Relaxed point defects in ZrTiN (Pmmn)

Each is one defect in a periodic cell, named by the atoms that it adds and removes. Nearby atoms may have rearranged, and its site needn't be the most stable one. Unless it was free, the lattice is the bulk crystal's, which may come from another functional.

One interstitial Cl atom (ClN24Ti24Zr24), relaxed in r2SCAN with the lattice free:
73
Lattice="0 -8.2354 -6.6902 0 -8.2354 6.6902 -9.5641 0 6.6902" pbc="T T T"
N -0.775 -7.225 -4.131
Ti -0.788 -9.289 -3.952
Ti -2.377 -7.215 -2.724
N -2.4 -9.268 -2.572
Zr -0.814 -13.385 -1.033
Zr -3.966 -9.268 -0.965
Zr -0.781 -9.23 -0.988
Zr -3.972 -5.15 -0.969
Zr -0.779 -5.15 -0.955
Zr -2.383 -15.475 0.959
Zr -5.556 -11.34 0.953
Zr -2.383 -11.296 0.959
Zr -8.748 -7.626 0.968
Zr -5.549 -7.239 0.959
Zr -2.376 -7.195 0.953
Zr -2.376 -3.105 0.953
N -3.964 -15.447 2.562
N -7.154 -11.33 2.554
N -3.964 -11.324 2.562
N -0.775 -11.311 2.559
N -7.157 -7.225 2.559
N -3.969 -7.211 2.562
N -0.778 -7.206 2.554
N -7.157 -3.075 2.559
N -3.969 -3.089 2.562
N -0.778 -3.094 2.554
Ti -7.153 -13.385 2.694
Ti -3.967 -13.385 2.719
Ti -7.144 -9.289 2.738
Ti -3.966 -9.268 2.708
Ti -0.788 -9.247 2.738
Ti -3.965 -5.15 2.719
Ti -0.78 -5.15 2.694
Ti -3.966 -1.032 2.708
Ti -0.81 -13.385 2.781
Ti -7.122 -5.15 2.781
Ti -5.552 -15.448 3.955
Ti -8.748 -11.322 3.954
Ti -5.552 -11.323 3.955
Ti -2.377 -11.32 3.967
Ti -8.748 -7.216 3.964
Ti -5.555 -7.215 3.967
Ti -2.381 -7.212 3.955
Ti -8.748 -3.084 3.964
Ti -5.555 -3.085 3.967
Ti -2.381 -3.088 3.955
N -8.748 -13.385 4.095
N -5.551 -13.385 4.094
N -2.378 -13.385 4.131
N -8.748 -9.272 4.116
N -5.532 -9.268 4.119
N -2.4 -9.268 4.119
N -8.748 -5.15 4.111
N -5.554 -5.15 4.131
N -2.381 -5.15 4.094
N -5.532 -1.033 4.119
Zr -7.118 -13.385 5.657
Zr -3.966 -9.268 5.725
Zr -0.781 -9.305 5.702
Zr -7.152 -9.23 5.702
Zr -7.153 -5.15 5.735
Zr -3.96 -5.15 5.721
Zr -7.152 -1.07 5.702
Cl -8.748 -13.385 7.562
Zr -5.549 -11.296 7.649
Zr -8.748 -7.286 7.639
Zr -5.556 -7.195 7.643
Zr -8.748 -3.014 7.639
Zr -8.748 -10.909 7.658
N -7.154 -7.206 9.244
Ti -7.144 -9.247 9.428
Ti -8.748 -7.213 10.644
N -8.748 -9.264 10.807
